Relaxed structures: Fr3As

Films of Fr3As with (0001) faces were cut to different thicknesses. Each has the bulk's composition, and bare surfaces. The in-plane lattice was held at the bulk's, and all atoms relaxed.

Fr3As (P63/mmc), relaxed in PBEsol:
{"group": "P6_3/mmc", "cell": {"a": 6.35, "c": 11.337}, "sites": [["As", "2c", "1/3", "2/3", 0.25], ["Fr", "2b", 0, 0, 0.25], ["Fr", "4f", "1/3", "2/3", 0.5789]]}

The (0001) surface of Fr3As (P63/mmc), 5.7 Å film, relaxed in r2SCAN:
4
Lattice="6.4912 0 0 -3.2456 5.6215 0 0 0 16.8791" pbc="T T F"
Fr 3.246 1.874 6.378
Fr 0 0 8.44
As 0 3.748 8.44
Fr 3.246 1.874 10.501

The (0001) surface of Fr3As (P63/mmc), 5.7 Å film, relaxed in PBEsol:
4
Lattice="6.3504 0 0 -3.1752 5.4996 0 0 0 16.8791" pbc="T T F"
Fr 3.175 1.833 6.407
Fr 0 0 8.44
As 0 3.666 8.44
Fr 3.175 1.833 10.472

The (0001) surface of Fr3As (P63/mmc), 11.3 Å film, relaxed in r2SCAN:
8
Lattice="6.4912 0 0 -3.2456 5.6215 0 0 0 22.5464" pbc="T T F"
Fr 3.246 1.874 6.356
Fr 0 0 8.331
As 0 3.748 8.4
Fr 3.246 1.874 10.367
Fr 0 3.748 12.18
As 3.246 1.874 14.147
Fr 0 0 14.215
Fr 0 3.748 16.19

The (0001) surface of Fr3As (P63/mmc), 11.3 Å film, relaxed in PBEsol:
8
Lattice="6.3504 0 0 -3.1752 5.4996 0 0 0 22.5464" pbc="T T F"
Fr 3.175 1.833 6.455
Fr 0 0 8.429
As 0 3.666 8.454
Fr 3.175 1.833 10.385
Fr 0 3.666 12.161
Fr 0 0 14.117
As 3.175 1.833 14.092
Fr 0 3.666 16.091

The (0001) surface of Fr3As (P63/mmc), 17.0 Å film, relaxed in r2SCAN:
12
Lattice="6.4912 0 0 -3.2456 5.6215 0 0 0 28.2137" pbc="T T F"
Fr 3.246 1.874 6.3
Fr 0 0 8.271
As 0 3.748 8.353
Fr 3.246 1.874 10.307
Fr 0 3.748 12.129
Fr 0 0 14.107
As 3.246 1.874 14.107
Fr 0 3.748 16.085
Fr 3.246 1.874 17.907
Fr 0 0 19.943
As 0 3.748 19.861
Fr 3.246 1.874 21.914

The (0001) surface of Fr3As (P63/mmc), 17.0 Å film, relaxed in PBEsol:
12
Lattice="6.3504 0 0 -3.1752 5.4996 0 0 0 28.2137" pbc="T T F"
Fr 3.175 1.833 6.455
Fr 0 0 8.429
As 0 3.666 8.466
Fr 3.175 1.833 10.386
Fr 0 3.666 12.171
Fr 0 0 14.107
As 3.175 1.833 14.107
Fr 0 3.666 16.042
Fr 3.175 1.833 17.828
As 0 3.666 19.748
Fr 0 0 19.785
Fr 3.175 1.833 21.758

The (0001) surface of Fr3As (P63/mmc), 22.7 Å film, relaxed in r2SCAN:
16
Lattice="6.4912 0 0 -3.2456 5.6215 0 0 0 33.881" pbc="T T F"
Fr 3.246 1.874 6.245
Fr 0 0 8.216
As 0 3.748 8.299
Fr 3.246 1.874 10.251
Fr 0 3.748 12.07
Fr 0 0 14.044
As 3.246 1.874 14.058
Fr 0 3.748 16.024
Fr 3.246 1.874 17.857
Fr 0 0 19.837
As 0 3.748 19.823
Fr 3.246 1.874 21.811
Fr 0 3.748 23.63
As 3.246 1.874 25.582
Fr 0 0 25.665
Fr 0 3.748 27.636

The (0001) surface of Fr3As (P63/mmc), 22.7 Å film, relaxed in PBEsol:
16
Lattice="6.3504 0 0 -3.1752 5.4996 0 0 0 33.881" pbc="T T F"
Fr 3.175 1.833 6.456
Fr 0 0 8.429
As 0 3.666 8.47
Fr 3.175 1.833 10.387
Fr 0 3.666 12.171
Fr 0 0 14.106
As 3.175 1.833 14.117
Fr 0 3.666 16.043
Fr 3.175 1.833 17.838
Fr 0 0 19.775
As 0 3.666 19.764
Fr 3.175 1.833 21.71
Fr 0 3.666 23.494
As 3.175 1.833 25.411
Fr 0 0 25.452
Fr 0 3.666 27.425
